Relaxed point defects in Sc3HfC2 (P-3m1)

Each is one defect in a periodic cell, named by the atoms that it adds and removes. Nearby atoms may have rearranged, and its site needn't be the most stable one. Unless it was free, the lattice is the bulk crystal's, which may come from another functional.

O in place of one C atom (C55Hf28OSc84, net moment 12.5 μB), relaxed in LDA:
168
Lattice="-8.1399 -2.8198 0 6.512 -5.6395 0 0 0 42.0929" pbc="T T T"
Sc 3.267 -5.639 0.013
Sc -4.89 -2.81 0.013
Sc -1.633 -2.83 0.013
Sc 1.628 -2.82 0.014
O -1.628 -6.579 1.415
C 1.59 -6.594 1.437
C -3.224 -3.785 1.437
C -0.012 -3.798 1.442
C 3.295 -3.751 1.442
C -6.539 -3.731 1.442
C -1.622 -0.9 1.437
Sc -0.02 -7.511 2.481
Sc -4.887 -4.682 2.507
Sc -1.625 -4.721 2.481
Sc 1.645 -4.706 2.507
Sc 4.902 -4.686 2.481
Sc -3.256 -1.88 2.498
Sc -0.014 -1.891 2.507
Sc 1.615 -6.593 5.263
Sc -3.238 -3.764 5.263
Sc -0.013 -3.764 5.261
Sc 3.266 -3.769 5.261
Sc -6.51 -3.746 5.261
Sc -1.633 -0.922 5.263
Sc -1.628 -6.579 5.373
Sc 0.01 -7.528 7.822
Sc -4.878 -4.705 7.783
Sc -1.626 -4.686 7.822
Sc 1.62 -4.702 7.783
Sc 4.871 -4.704 7.822
Sc -3.256 -1.88 7.791
Sc 0.002 -1.872 7.783
Sc -1.628 -6.579 10.611
Sc 1.631 -6.577 10.612
Sc -6.512 -3.762 10.612
Sc -3.26 -3.759 10.612
Sc 0.002 -3.758 10.612
Sc 3.254 -3.759 10.612
Sc -1.627 -0.944 10.612
C 0.001 -7.519 11.757
C -4.885 -4.7 11.76
C -1.628 -4.699 11.757
C 1.628 -4.699 11.76
C 4.884 -4.7 11.757
C -3.256 -1.88 11.76
C 0 -1.88 11.76
Hf -3.256 -5.64 13.132
Hf 0 -5.639 13.132
Hf 3.256 -5.64 13.132
Hf -4.884 -2.82 13.132
Hf -1.628 -2.82 13.132
Hf 1.628 -2.82 13.133
Hf 0 0 13.132
C -1.628 -6.579 14.427
C 1.628 -6.579 14.428
C -6.512 -3.759 14.428
C -3.256 -3.76 14.428
C 0 -3.76 14.428
C 3.256 -3.76 14.428
C -1.628 -0.94 14.428
Hf 0 -7.519 15.72
Hf -4.884 -4.7 15.72
Hf -1.628 -4.7 15.72
Hf 1.628 -4.7 15.72
Hf 4.884 -4.7 15.72
Hf -3.256 -1.88 15.72
Hf 0 -1.88 15.72
C -3.256 -5.64 17.098
C 0 -5.64 17.098
C 3.256 -5.64 17.098
C -4.884 -2.82 17.098
C -1.628 -2.82 17.098
C 1.628 -2.82 17.098
C 0 0 17.098
Sc -1.628 -6.579 18.235
Sc 1.628 -6.579 18.235
Sc -6.512 -3.76 18.235
Sc -3.256 -3.76 18.235
Sc 0 -3.76 18.235
Sc 3.256 -3.76 18.235
Sc -1.628 -0.94 18.235
Sc -3.256 -5.639 21.041
Sc 0 -5.64 21.041
Sc 3.256 -5.64 21.041
Sc -4.884 -2.82 21.041
Sc -1.628 -2.82 21.041
Sc 1.628 -2.82 21.041
Sc 0 0 21.041
Sc 0 -7.519 23.847
Sc -4.884 -4.7 23.847
Sc -1.628 -4.7 23.847
Sc 1.628 -4.7 23.847
Sc 4.884 -4.7 23.847
Sc -3.256 -1.88 23.847
Sc 0 -1.88 23.847
C -3.256 -5.64 24.984
C 0 -5.64 24.984
C 3.256 -5.64 24.984
C -4.884 -2.82 24.984
C -1.628 -2.82 24.984
C 1.628 -2.82 24.984
C 0 0 24.984
Hf -1.628 -6.579 26.362
Hf 1.628 -6.579 26.362
Hf -6.512 -3.76 26.362
Hf -3.256 -3.76 26.362
Hf 0 -3.76 26.362
Hf 3.256 -3.76 26.362
Hf -1.628 -0.94 26.362
C 0 -7.519 27.655
C -4.884 -4.7 27.655
C -1.628 -4.7 27.655
C 1.628 -4.7 27.655
C 4.884 -4.7 27.655
C -3.256 -1.88 27.655
C 0 -1.88 27.655
Hf -3.256 -5.64 28.95
Hf 0 -5.64 28.95
Hf 3.256 -5.64 28.95
Hf -4.884 -2.82 28.95
Hf -1.628 -2.82 28.95
Hf 1.628 -2.82 28.95
Hf 0 0 28.95
C -1.628 -6.579 30.324
C 1.628 -6.579 30.323
C -6.512 -3.76 30.324
C -3.256 -3.76 30.323
C 0 -3.76 30.324
C 3.256 -3.76 30.324
C -1.628 -0.94 30.323
Sc 0.001 -7.519 31.471
Sc -4.884 -4.7 31.471
Sc -1.628 -4.699 31.471
Sc 1.628 -4.7 31.471
Sc 4.884 -4.7 31.471
Sc -3.256 -1.88 31.47
Sc 0 -1.88 31.471
Sc -1.628 -6.579 34.277
Sc 1.63 -6.579 34.286
Sc -6.514 -3.761 34.282
Sc -3.258 -3.758 34.286
Sc 0.002 -3.761 34.282
Sc 3.256 -3.758 34.282
Sc -1.629 -0.942 34.286
Sc -0.002 -7.52 36.794
Sc -4.886 -4.698 36.805
Sc -1.627 -4.701 36.794
Sc 1.63 -4.699 36.805
Sc 4.885 -4.698 36.794
Sc -3.256 -1.88 36.817
Sc 0 -1.882 36.805
Sc -1.628 -6.579 39.634
Sc 1.623 -6.58 39.632
Sc -6.509 -3.757 39.633
Sc -3.254 -3.764 39.632
Sc -0.004 -3.758 39.633
Sc 3.257 -3.764 39.633
Sc -1.626 -0.936 39.632
C -0.007 -7.518 40.732
C -4.877 -4.711 40.714
C -1.626 -4.706 40.732
C 1.615 -4.7 40.714
C 4.888 -4.694 40.732
C -3.256 -1.88 40.701
C 0.006 -1.868 40.714
Sc -3.281 -5.626 42.086
Sc 0.024 -5.625 42.086
Sc 0.001 -0.029 42.086
